Relaxed structures from a DFT study of these cases:
- MoCl5 adsorbed on a full inhibitor layer of imidazole (bound by imidazole → C3H3N2* + ½ H2; 5.9 per nm²) on bare Mo(110)
- the reaction MoCl5 → MoCl4* + Cl* at a full inhibitor layer of imidazole (bound by imidazole → C3H3N2* + ½ H2; 5.9 per nm²) on bare Mo(110)
- MoCl5 adsorbed on a full inhibitor layer of imidazole (bound by imidazole → C3H3N2* + ½ H2; 5.9 per nm²), less one molecule per cell, on bare Mo(110)
- the reaction MoCl5 → MoCl4* + Cl* at a full inhibitor layer of imidazole (bound by imidazole → C3H3N2* + ½ H2; 5.9 per nm²), less one molecule per cell, on bare Mo(110)

They can include metastable forms and reference structures, such as a clean host or a free molecule. Learned potentials proposed many of the starting structures, and made any amorphous part.

A slab (C27H27Mo88N18), relaxed in r2SCAN+rVV10 with the first 44 atoms held:
160
Lattice="12.9631 0 0 -6.1003 11.8623 0 0 0 25" pbc="T T F"
Mo 6.482 0 6
Mo 9.15 0.539 6
Mo 11.819 1.078 6
Mo 1.525 1.618 6
Mo 4.194 2.157 6
Mo 6.863 2.696 6
Mo 9.532 3.235 6
Mo -0.762 3.774 6
Mo 1.906 4.314 6
Mo 4.575 4.853 6
Mo 7.244 5.392 6
Mo -3.05 5.931 6
Mo -0.381 6.47 6
Mo 2.288 7.01 6
Mo 4.957 7.549 6
Mo 7.625 8.088 6
Mo -2.669 8.627 6
Mo 0 9.166 6
Mo 2.669 9.706 6
Mo 5.338 10.245 6
Mo -4.957 10.784 6
Mo -2.288 11.323 6
Mo 0 0 8.223
Mo 2.669 0.539 8.223
Mo 5.338 1.078 8.223
Mo 8.007 1.618 8.223
Mo 10.676 2.157 8.223
Mo 0.381 2.696 8.223
Mo 3.05 3.235 8.223
Mo 5.719 3.774 8.223
Mo 8.388 4.314 8.223
Mo -1.906 4.853 8.223
Mo 0.763 5.392 8.223
Mo 3.431 5.931 8.223
Mo 6.1 6.47 8.223
Mo 8.769 7.01 8.223
Mo -1.525 7.549 8.223
Mo 1.144 8.088 8.223
Mo 3.813 8.627 8.223
Mo 6.482 9.166 8.223
Mo -3.813 9.706 8.223
Mo -1.144 10.245 8.223
Mo 1.525 10.784 8.223
Mo 4.194 11.323 8.223
Mo 1.526 1.611 10.398
Mo 6.876 2.705 10.447
Mo 4.594 4.843 10.427
Mo 2.312 6.966 10.412
Mo 4.956 7.55 10.423
Mo 7.625 8.112 10.442
Mo 5.364 10.247 10.41
Mo 9.155 0.538 10.465
Mo 11.824 1.086 10.473
Mo 4.187 2.146 10.452
Mo 9.534 3.229 10.483
Mo -0.776 3.794 10.453
Mo 1.886 4.294 10.473
Mo 7.244 5.401 10.469
Mo 9.901 5.947 10.456
Mo -0.382 6.464 10.518
Mo -2.647 8.631 10.463
Mo 0.017 9.16 10.464
Mo 2.662 9.678 10.465
Mo -4.951 10.786 10.494
Mo -2.273 11.304 10.461
Mo 0.375 11.846 10.486
Mo 3.427 5.881 12.538
Mo 2.657 0.538 12.606
Mo 5.33 1.138 12.608
Mo 7.994 1.57 12.64
Mo 0.366 2.636 12.636
Mo 3.021 3.283 12.602
Mo 5.661 3.723 12.577
Mo 6.134 6.475 12.637
Mo 8.753 7.017 12.568
Mo 3.793 8.64 12.58
Mo 6.43 9.097 12.567
Mo 4.209 11.259 12.564
Mo 0.03 0.012 12.724
Mo 10.631 2.199 12.692
Mo 8.379 4.392 12.746
Mo -1.913 4.758 12.68
Mo -1.602 7.581 12.66
Mo 1.114 8.052 12.718
Mo -3.794 9.779 12.739
Mo -1.05 10.111 12.705
Mo 1.564 10.883 12.725
Mo 0.74 5.489 12.781
N 2.92 7.543 14.231
C 9.161 0.056 14.29
N 4.25 0.287 14.261
C 1.22 1.21 14.296
N 1.99 2.406 14.281
C -0.82 3.366 14.283
C 9.423 5.592 14.342
C 2.014 6.445 14.301
N -2.758 6.779 14.339
C -2.573 10.927 14.292
N 9.392 1.46 14.386
C 6.935 4.172 14.381
C 0.251 8.911 14.435
C 7.763 9.558 14.395
N 6.72 10.472 14.405
N -0.456 4.714 14.47
N 6.067 5.247 14.456
N 0.444 10.281 14.489
N -1.17 2.906 15.539
C 3.289 7.902 15.529
C 4.292 0.801 15.552
N 0.97 0.994 15.645
C 2.11 2.867 15.588
N 6.79 3.507 15.601
C -2.752 7.301 15.627
N 7.687 8.928 15.641
C 6.022 10.364 15.607
N -2.839 10.73 15.642
N 2.956 11.49 15.62
H 4.764 1.749 15.748
C 9.246 1.819 15.723
H 11.491 1.964 15.711
C 5.423 5.225 15.682
N 9.071 5.429 15.683
N 1.945 6.173 15.671
N 0.031 8.515 15.738
H 4.014 8.683 15.699
H 7.162 2.58 15.756
H 2.724 3.725 15.809
C -0.717 5.026 15.803
H -2.227 8.213 15.848
C 0.33 10.689 15.81
H 5.131 10.941 15.796
H 8.199 8.08 15.855
H -3.529 10.06 15.946
H 2.576 10.586 15.857
H 0.426 0.212 15.98
H 9.374 2.838 16.046
H 8.365 4.77 15.971
H 1.414 5.397 16.037
H 4.706 5.98 15.954
H 0.151 7.56 16.021
H 0.423 11.72 16.093
H -0.663 6.02 16.197
C 1.481 2.001 16.415
C 5.868 4.153 16.393
C 9.514 6.476 16.447
C 2.696 7.056 16.403
C 6.629 9.415 16.368
C -2.421 11.799 16.389
C 9.031 0.708 16.472
C -1.154 3.919 16.451
C 0.107 9.601 16.586
H 6.374 9.025 17.341
H 5.596 3.793 17.372
H 8.877 0.602 17.535
H 1.382 2.006 17.489
H -1.465 3.784 17.475
H 9.327 6.536 17.508
H 2.777 6.989 17.477
H -2.582 11.85 17.453
H -0.059 9.514 17.648

A slab (C24Cl5H24Mo89N16, net moment 3 μB), relaxed in r2SCAN+rVV10 with the first 44 atoms held:
158
Lattice="12.9631 0 0 -6.1003 11.8623 0 0 0 27.5" pbc="T T F"
Mo 6.482 0 6
Mo 9.15 0.539 6
Mo 11.819 1.078 6
Mo 1.525 1.618 6
Mo 4.194 2.157 6
Mo 6.863 2.696 6
Mo 9.532 3.235 6
Mo -0.762 3.774 6
Mo 1.906 4.314 6
Mo 4.575 4.853 6
Mo 7.244 5.392 6
Mo -3.05 5.931 6
Mo -0.381 6.47 6
Mo 2.288 7.01 6
Mo 4.957 7.549 6
Mo 7.625 8.088 6
Mo -2.669 8.627 6
Mo 0 9.166 6
Mo 2.669 9.706 6
Mo 5.338 10.245 6
Mo -4.957 10.784 6
Mo -2.288 11.323 6
Mo 0 0 8.223
Mo 2.669 0.539 8.223
Mo 5.338 1.078 8.223
Mo 8.007 1.618 8.223
Mo 10.676 2.157 8.223
Mo 0.381 2.696 8.223
Mo 3.05 3.235 8.223
Mo 5.719 3.774 8.223
Mo 8.388 4.314 8.223
Mo -1.906 4.853 8.223
Mo 0.763 5.392 8.223
Mo 3.431 5.931 8.223
Mo 6.1 6.47 8.223
Mo 8.769 7.01 8.223
Mo -1.525 7.549 8.223
Mo 1.144 8.088 8.223
Mo 3.813 8.627 8.223
Mo 6.482 9.166 8.223
Mo -3.813 9.706 8.223
Mo -1.144 10.245 8.223
Mo 1.525 10.784 8.223
Mo 4.194 11.323 8.223
Mo 6.487 0 10.447
Mo 1.532 1.603 10.409
Mo 6.869 2.719 10.437
Mo 4.587 4.85 10.43
Mo 4.945 7.55 10.425
Mo 7.611 8.116 10.448
Mo 0.013 9.146 10.421
Mo 2.662 9.697 10.447
Mo 5.355 10.261 10.446
Mo -2.266 11.285 10.448
Mo 9.161 0.55 10.467
Mo 11.825 1.094 10.489
Mo 4.185 2.137 10.453
Mo 9.541 3.235 10.484
Mo -0.772 3.787 10.47
Mo 1.89 4.292 10.477
Mo 7.241 5.404 10.473
Mo 9.891 5.942 10.452
Mo -0.396 6.451 10.504
Mo 2.275 6.988 10.461
Mo -2.651 8.625 10.456
Mo -4.947 10.791 10.512
Mo 5.357 1.081 12.585
Mo 7.987 1.588 12.585
Mo 3.034 3.262 12.6
Mo 5.665 3.714 12.569
Mo 3.412 5.884 12.555
Mo 8.74 7.018 12.563
Mo -1.554 7.584 12.616
Mo 1.108 8.098 12.625
Mo 3.801 8.614 12.591
Mo 6.4 9.09 12.579
Mo -1.103 10.209 12.584
Mo 1.555 10.773 12.619
Mo 4.176 11.288 12.565
Mo 2.675 0.531 12.654
Mo 10.631 2.148 12.726
Mo 0.346 2.641 12.659
Mo 8.4 4.364 12.741
Mo -1.904 4.755 12.701
Mo 6.143 6.455 12.66
Mo 0.041 -0.001 12.754
Mo 0.769 5.489 12.787
Mo -3.814 9.758 12.767
N 4.432 0.013 14.207
N 2.864 7.595 14.236
C 1.2 1.149 14.314
N 2.055 2.285 14.253
C 9.438 5.58 14.327
C 2.018 6.466 14.34
N -2.725 6.749 14.269
C -2.626 10.825 14.312
C 2.634 11.808 14.27
N 9.39 1.197 14.37
C -0.763 3.396 14.352
C 6.966 4.148 14.387
C 7.747 9.552 14.442
N 6.699 10.454 14.428
N -0.419 4.746 14.46
N 6.113 5.229 14.482
C 4.772 0.429 15.489
C 3.3 7.946 15.508
C 2.355 2.677 15.558
N -1.038 2.993 15.636
N 6.863 3.493 15.605
C -2.615 7.272 15.556
C 6.003 10.365 15.634
N 2.315 11.457 15.563
N 1.06 0.911 15.668
H 5.487 1.216 15.651
C 9.331 1.573 15.716
H 3.025 3.501 15.749
C 5.529 5.231 15.737
N 9.143 5.448 15.672
N 2.058 6.16 15.684
H 3.928 8.803 15.676
N 7.666 8.933 15.677
N -2.79 10.684 15.671
H 7.336 2.622 15.813
C -0.583 5.132 15.784
H -1.996 8.128 15.769
H 1.775 10.625 15.81
H 5.111 10.942 15.832
H 11.721 2.04 15.882
Cl 0.213 9.128 15.908
H 0.554 0.118 16.039
H 9.706 2.525 16.045
H 8.499 4.757 16.022
H 4.832 5.996 16.035
H 8.275 8.172 15.963
H 1.482 5.453 16.116
H -0.415 6.138 16.129
H -3.324 9.955 16.116
C 8.74 0.581 16.44
C 1.75 1.825 16.416
C 5.997 4.159 16.437
C -3.289 6.469 16.414
C 2.789 7.061 16.396
C 6.619 9.431 16.409
C -2.019 11.548 16.381
C -0.945 4.045 16.511
H 5.779 3.812 17.434
H 6.38 9.074 17.398
H 8.507 0.487 17.491
H 1.771 1.785 17.493
H 9.585 6.54 17.487
H 2.851 7.03 17.47
H -1.989 11.535 17.456
H -1.134 3.951 17.568
Mo 0.23 9.248 18.287
Cl -2.209 9.057 18.467
Cl 2.632 9.508 18.474
Cl 0.36 6.851 18.603
Cl 0.124 11.621 18.761

A slab (C24Cl5H24Mo89N16, net moment 3 μB), relaxed in r2SCAN+rVV10 with the first 44 atoms held:
158
Lattice="12.9631 0 0 -6.1003 11.8623 0 0 0 27.5" pbc="T T F"
Mo 6.482 0 6
Mo 9.15 0.539 6
Mo 11.819 1.078 6
Mo 1.525 1.618 6
Mo 4.194 2.157 6
Mo 6.863 2.696 6
Mo 9.532 3.235 6
Mo -0.762 3.774 6
Mo 1.906 4.314 6
Mo 4.575 4.853 6
Mo 7.244 5.392 6
Mo -3.05 5.931 6
Mo -0.381 6.47 6
Mo 2.288 7.01 6
Mo 4.957 7.549 6
Mo 7.625 8.088 6
Mo -2.669 8.627 6
Mo 0 9.166 6
Mo 2.669 9.706 6
Mo 5.338 10.245 6
Mo -4.957 10.784 6
Mo -2.288 11.323 6
Mo 0 0 8.223
Mo 2.669 0.539 8.223
Mo 5.338 1.078 8.223
Mo 8.007 1.618 8.223
Mo 10.676 2.157 8.223
Mo 0.381 2.696 8.223
Mo 3.05 3.235 8.223
Mo 5.719 3.774 8.223
Mo 8.388 4.314 8.223
Mo -1.906 4.853 8.223
Mo 0.763 5.392 8.223
Mo 3.431 5.931 8.223
Mo 6.1 6.47 8.223
Mo 8.769 7.01 8.223
Mo -1.525 7.549 8.223
Mo 1.144 8.088 8.223
Mo 3.813 8.627 8.223
Mo 6.482 9.166 8.223
Mo -3.813 9.706 8.223
Mo -1.144 10.245 8.223
Mo 1.525 10.784 8.223
Mo 4.194 11.323 8.223
Mo 6.487 0 10.446
Mo 1.531 1.602 10.408
Mo 6.871 2.719 10.436
Mo 4.587 4.849 10.429
Mo 4.945 7.549 10.425
Mo 7.61 8.115 10.448
Mo 0.012 9.146 10.421
Mo 2.663 9.697 10.446
Mo 5.355 10.261 10.446
Mo -2.266 11.285 10.448
Mo 9.161 0.549 10.466
Mo 11.825 1.095 10.488
Mo 4.186 2.137 10.452
Mo 9.542 3.235 10.483
Mo -0.773 3.786 10.469
Mo 1.889 4.292 10.476
Mo 7.241 5.404 10.472
Mo 9.891 5.942 10.451
Mo -0.395 6.451 10.503
Mo 2.275 6.988 10.46
Mo -2.652 8.625 10.455
Mo -4.947 10.791 10.511
Mo 5.359 1.08 12.582
Mo 7.985 1.591 12.584
Mo 3.033 3.26 12.599
Mo 5.661 3.718 12.567
Mo 3.412 5.885 12.553
Mo 8.741 7.017 12.563
Mo -1.554 7.585 12.615
Mo 1.107 8.101 12.626
Mo 3.802 8.612 12.589
Mo 6.399 9.09 12.577
Mo -1.103 10.209 12.584
Mo 1.557 10.773 12.617
Mo 4.176 11.291 12.562
Mo 2.673 0.536 12.652
Mo 10.633 2.146 12.724
Mo 0.347 2.641 12.657
Mo 8.406 4.362 12.742
Mo -1.903 4.757 12.698
Mo 6.144 6.45 12.659
Mo 0.768 5.488 12.784
Mo -3.813 9.758 12.765
Mo -6.059 11.859 12.753
N 4.433 0.013 14.201
N 2.865 7.592 14.233
C 1.195 1.145 14.314
N 2.054 2.28 14.252
C 9.439 5.582 14.328
C 2.015 6.465 14.337
N -2.723 6.75 14.27
C -2.627 10.827 14.309
C 2.632 11.805 14.269
N 9.393 1.192 14.368
C -0.761 3.395 14.351
C 6.983 4.133 14.386
C 7.75 9.551 14.44
N 6.7 10.45 14.426
N -0.421 4.746 14.457
N 6.107 5.198 14.468
C 4.776 0.43 15.483
C 3.305 7.94 15.504
H 5.495 1.214 15.643
C 2.356 2.671 15.557
N -1.034 2.992 15.634
N 6.881 3.482 15.605
C -2.613 7.274 15.556
C 6.003 10.36 15.631
N 2.317 11.454 15.563
N 1.057 0.908 15.668
C 9.341 1.567 15.714
H 3.029 3.492 15.747
C 5.503 5.187 15.715
N 9.144 5.45 15.674
N 2.054 6.159 15.68
H 3.936 8.794 15.672
N 7.671 8.934 15.677
N -2.789 10.687 15.668
H 7.362 2.615 15.819
C -0.586 5.133 15.781
H -1.995 8.131 15.769
H 1.776 10.623 15.811
H 5.11 10.935 15.828
H 11.727 2.038 15.882
Cl 0.216 9.127 15.9
H 0.55 0.116 16.04
H 9.718 2.518 16.042
H 8.499 4.76 16.022
H 4.789 5.94 16.003
H 8.28 8.174 15.963
H 1.476 5.455 16.114
H -0.417 6.138 16.126
H -3.325 9.96 16.113
C 8.75 0.576 16.44
C 1.751 1.82 16.416
C 5.985 4.129 16.423
C -3.287 6.471 16.415
C 2.79 7.057 16.392
C 6.622 9.429 16.408
C -2.015 11.55 16.376
C -0.942 4.044 16.509
H 5.762 3.779 17.419
H 6.383 9.072 17.397
H 8.52 0.481 17.492
H 1.773 1.779 17.493
H 9.588 6.543 17.488
H 2.854 7.024 17.466
H -1.983 11.537 17.451
H -1.13 3.951 17.567
Mo 0.235 9.247 18.28
Cl -2.203 9.061 18.464
Cl 2.637 9.503 18.469
Cl 0.361 6.852 18.6
Cl 0.136 11.622 18.749

A slab (C24H24Mo88N16), relaxed in r2SCAN+rVV10 with the first 44 atoms held:
152
Lattice="12.9631 0 0 -6.1003 11.8623 0 0 0 25" pbc="T T F"
Mo 6.482 0 6
Mo 9.15 0.539 6
Mo 11.819 1.078 6
Mo 1.525 1.618 6
Mo 4.194 2.157 6
Mo 6.863 2.696 6
Mo 9.532 3.235 6
Mo -0.762 3.774 6
Mo 1.906 4.314 6
Mo 4.575 4.853 6
Mo 7.244 5.392 6
Mo -3.05 5.931 6
Mo -0.381 6.47 6
Mo 2.288 7.01 6
Mo 4.957 7.549 6
Mo 7.625 8.088 6
Mo -2.669 8.627 6
Mo 0 9.166 6
Mo 2.669 9.706 6
Mo 5.338 10.245 6
Mo -4.957 10.784 6
Mo -2.288 11.323 6
Mo 0 0 8.223
Mo 2.669 0.539 8.223
Mo 5.338 1.078 8.223
Mo 8.007 1.618 8.223
Mo 10.676 2.157 8.223
Mo 0.381 2.696 8.223
Mo 3.05 3.235 8.223
Mo 5.719 3.774 8.223
Mo 8.388 4.314 8.223
Mo -1.906 4.853 8.223
Mo 0.763 5.392 8.223
Mo 3.431 5.931 8.223
Mo 6.1 6.47 8.223
Mo 8.769 7.01 8.223
Mo -1.525 7.549 8.223
Mo 1.144 8.088 8.223
Mo 3.813 8.627 8.223
Mo 6.482 9.166 8.223
Mo -3.813 9.706 8.223
Mo -1.144 10.245 8.223
Mo 1.525 10.784 8.223
Mo 4.194 11.323 8.223
Mo 9.163 0.547 10.449
Mo 1.541 1.607 10.426
Mo 6.863 2.693 10.407
Mo 4.594 4.858 10.436
Mo 9.891 5.952 10.447
Mo 4.948 7.55 10.434
Mo 7.613 8.116 10.445
Mo 0.008 9.141 10.424
Mo 2.661 9.69 10.447
Mo 5.353 10.26 10.44
Mo -2.264 11.294 10.439
Mo 6.489 -0.001 10.452
Mo 11.827 1.097 10.479
Mo 4.194 2.147 10.456
Mo 9.526 3.232 10.494
Mo -0.768 3.79 10.467
Mo 1.899 4.299 10.479
Mo 7.236 5.394 10.468
Mo -0.397 6.452 10.512
Mo 2.28 6.989 10.458
Mo -2.651 8.626 10.465
Mo -4.946 10.789 10.503
Mo 2.697 0.531 12.638
Mo 5.369 1.085 12.614
Mo 8.004 1.598 12.593
Mo 0.373 2.648 12.644
Mo 3.067 3.265 12.607
Mo 5.729 3.691 12.616
Mo 3.433 5.877 12.569
Mo 8.741 7.023 12.559
Mo -1.559 7.584 12.643
Mo 1.111 8.083 12.636
Mo 3.771 8.633 12.598
Mo 6.401 9.11 12.584
Mo -1.097 10.204 12.585
Mo 1.563 10.777 12.6
Mo 4.188 11.282 12.56
Mo 0.034 0.018 12.727
Mo 10.629 2.165 12.722
Mo 8.391 4.366 12.655
Mo -1.902 4.75 12.681
Mo 6.117 6.529 12.688
Mo 0.767 5.479 12.797
Mo -3.813 9.797 12.78
C 2.68 11.833 14.232
C 1.211 1.164 14.287
N 2.112 2.267 14.255
C -0.85 3.341 14.306
C 9.403 5.545 14.259
C 2.014 6.454 14.327
N -2.744 6.715 14.286
N 2.789 7.641 14.269
C -2.599 10.846 14.324
N -1.512 11.762 14.27
N 9.339 1.273 14.378
C 7.742 9.594 14.427
N 6.674 10.479 14.402
N -0.423 4.676 14.457
C 6.138 4.462 14.567
N 5.952 5.799 14.752
N 2.292 11.463 15.524
C 5.052 0.109 15.567
N 1.052 0.904 15.64
C 2.433 2.61 15.571
N -1.171 2.92 15.585
N 9.037 5.349 15.591
C -2.718 7.187 15.596
C 3.147 8.001 15.564
C 5.964 10.385 15.599
H 5.906 0.739 15.745
C 9.088 1.683 15.688
N 2.048 6.109 15.672
H 3.762 8.867 15.747
N 7.686 9.008 15.701
N -2.752 10.6 15.681
H 1.722 10.644 15.684
H 11.469 1.99 15.788
H 3.14 3.398 15.775
N 6.237 3.917 15.826
H 8.267 4.747 15.843
C -0.62 5.033 15.789
H -2.132 8.057 15.848
H 5.062 10.956 15.767
H 8.177 8.146 15.915
H 0.492 0.141 15.988
H 9.367 2.668 16.025
H 6.334 2.926 15.977
H 1.573 5.296 16.031
H -3.503 10.027 16.034
H -0.433 6.032 16.136
C 5.882 6.063 16.091
C 8.509 0.669 16.383
C 1.784 1.768 16.408
C 9.503 6.37 16.383
C 2.697 7.051 16.42
C 6.597 9.489 16.4
C -1.818 11.266 16.428
C -1.068 3.953 16.477
H 5.704 7.056 16.467
C 6.043 4.895 16.789
H 8.184 0.623 17.411
H 9.312 6.402 17.445
H 6.355 9.147 17.394
H 1.795 1.706 17.485
H -1.335 3.845 17.516
H 2.825 6.951 17.486
H -1.775 11.182 17.503
H 6.043 4.682 17.845

A slab (C24Cl5H24Mo89N16, net moment 2 μB), relaxed in r2SCAN+rVV10 with the first 44 atoms held:
158
Lattice="12.9631 0 0 -6.1003 11.8623 0 0 0 27.5" pbc="T T F"
Mo 6.482 0 6
Mo 9.15 0.539 6
Mo 11.819 1.078 6
Mo 1.525 1.618 6
Mo 4.194 2.157 6
Mo 6.863 2.696 6
Mo 9.532 3.235 6
Mo -0.762 3.774 6
Mo 1.906 4.314 6
Mo 4.575 4.853 6
Mo 7.244 5.392 6
Mo -3.05 5.931 6
Mo -0.381 6.47 6
Mo 2.288 7.01 6
Mo 4.957 7.549 6
Mo 7.625 8.088 6
Mo -2.669 8.627 6
Mo 0 9.166 6
Mo 2.669 9.706 6
Mo 5.338 10.245 6
Mo -4.957 10.784 6
Mo -2.288 11.323 6
Mo 0 0 8.223
Mo 2.669 0.539 8.223
Mo 5.338 1.078 8.223
Mo 8.007 1.618 8.223
Mo 10.676 2.157 8.223
Mo 0.381 2.696 8.223
Mo 3.05 3.235 8.223
Mo 5.719 3.774 8.223
Mo 8.388 4.314 8.223
Mo -1.906 4.853 8.223
Mo 0.763 5.392 8.223
Mo 3.431 5.931 8.223
Mo 6.1 6.47 8.223
Mo 8.769 7.01 8.223
Mo -1.525 7.549 8.223
Mo 1.144 8.088 8.223
Mo 3.813 8.627 8.223
Mo 6.482 9.166 8.223
Mo -3.813 9.706 8.223
Mo -1.144 10.245 8.223
Mo 1.525 10.784 8.223
Mo 4.194 11.323 8.223
Mo 1.515 1.619 10.423
Mo 6.871 2.678 10.378
Mo 4.587 4.849 10.427
Mo 7.227 5.382 10.446
Mo 9.894 5.958 10.431
Mo 4.946 7.548 10.446
Mo 7.614 8.109 10.438
Mo 0.009 9.157 10.438
Mo 5.369 10.247 10.429
Mo -2.274 11.31 10.448
Mo 9.163 0.523 10.471
Mo 11.818 1.08 10.496
Mo 4.193 2.146 10.455
Mo 9.526 3.227 10.47
Mo -0.782 3.792 10.467
Mo 1.895 4.305 10.482
Mo -0.383 6.475 10.528
Mo 2.292 6.981 10.466
Mo -2.645 8.623 10.473
Mo 2.676 9.693 10.459
Mo -4.948 10.794 10.501
Mo 0.383 11.857 10.455
Mo 8.712 7.001 12.546
Mo 2.637 0.57 12.635
Mo 5.375 1.096 12.576
Mo 8.003 1.621 12.576
Mo 0.414 2.606 12.633
Mo 3.068 3.247 12.605
Mo 5.671 3.726 12.607
Mo 8.365 4.335 12.585
Mo -1.934 4.834 12.628
Mo 3.467 5.861 12.606
Mo 3.787 8.654 12.58
Mo 6.394 9.113 12.584
Mo -1.039 10.133 12.633
Mo 4.16 11.347 12.635
Mo 10.71 2.18 12.705
Mo 0.772 5.411 12.747
Mo 6.11 6.534 12.676
Mo -1.631 7.471 12.748
Mo 1.039 8.166 12.659
Mo -3.77 9.74 12.677
Mo 1.575 10.817 12.7
Mo -5.999 11.823 12.788
N 2.678 7.627 14.09
N 4.434 0.023 14.173
C -2.666 10.876 14.227
N 2.061 2.315 14.282
C -1.05 3.277 14.286
C 9.185 5.471 14.273
C 1.992 6.4 14.279
C 7.887 9.387 14.348
C 1.198 1.182 14.353
N 9.06 1.664 14.425
N -0.441 4.548 14.377
N -2.828 6.506 14.419
C 9.863 0.548 14.519
N 6.91 10.36 14.467
C 5.653 4.501 14.602
N 5.638 5.862 14.691
Cl -0.429 8.527 14.737
Cl 1.395 10.852 15.117
C 3.05 8.174 15.375
H 3.962 8.77 15.369
C 4.781 0.363 15.48
N 8.716 5.23 15.55
C 2.325 2.745 15.581
N -1.345 2.928 15.583
N 2.135 6.124 15.613
N 7.899 8.726 15.564
N -2.85 10.674 15.579
N 1.014 0.995 15.707
H 5.611 1.017 15.679
C 8.622 2.033 15.687
H 7.889 4.686 15.73
C -0.526 4.952 15.704
C 6.36 10.266 15.741
H 11.194 2.051 15.845
H 7.903 2.816 15.824
H 2.971 3.588 15.762
C -2.764 6.821 15.78
H 8.472 7.911 15.767
N 9.964 0.309 15.888
N 5.634 4.044 15.895
H -3.478 9.976 15.942
H -0.226 5.928 16.041
C 5.598 6.233 16.014
H 0.504 0.212 16.087
H 5.53 3.071 16.137
H 1.609 5.39 16.061
H 5.606 10.936 16.085
H -2.074 7.542 16.182
H 5.551 7.263 16.319
H 3.981 11.237 16.28
C -2.046 11.473 16.335
C 1.685 1.927 16.448
C -1.064 3.95 16.44
C 2.716 7.179 16.359
C 6.983 9.273 16.422
C 9.321 6.045 16.462
C 9.131 1.164 16.588
C 5.577 5.109 16.784
Mo 1.525 8.969 16.76
H 3.302 6.895 17.223
H 6.827 8.913 17.426
H -2 11.401 17.407
H 1.658 1.931 17.525
H -1.275 3.9 17.496
H 9.107 5.998 17.518
H 8.937 1.016 17.638
H 5.508 4.973 17.85
Cl 3.527 9.666 17.908
Cl 0.306 7.325 18.065
Cl 0.361 10.611 18.165
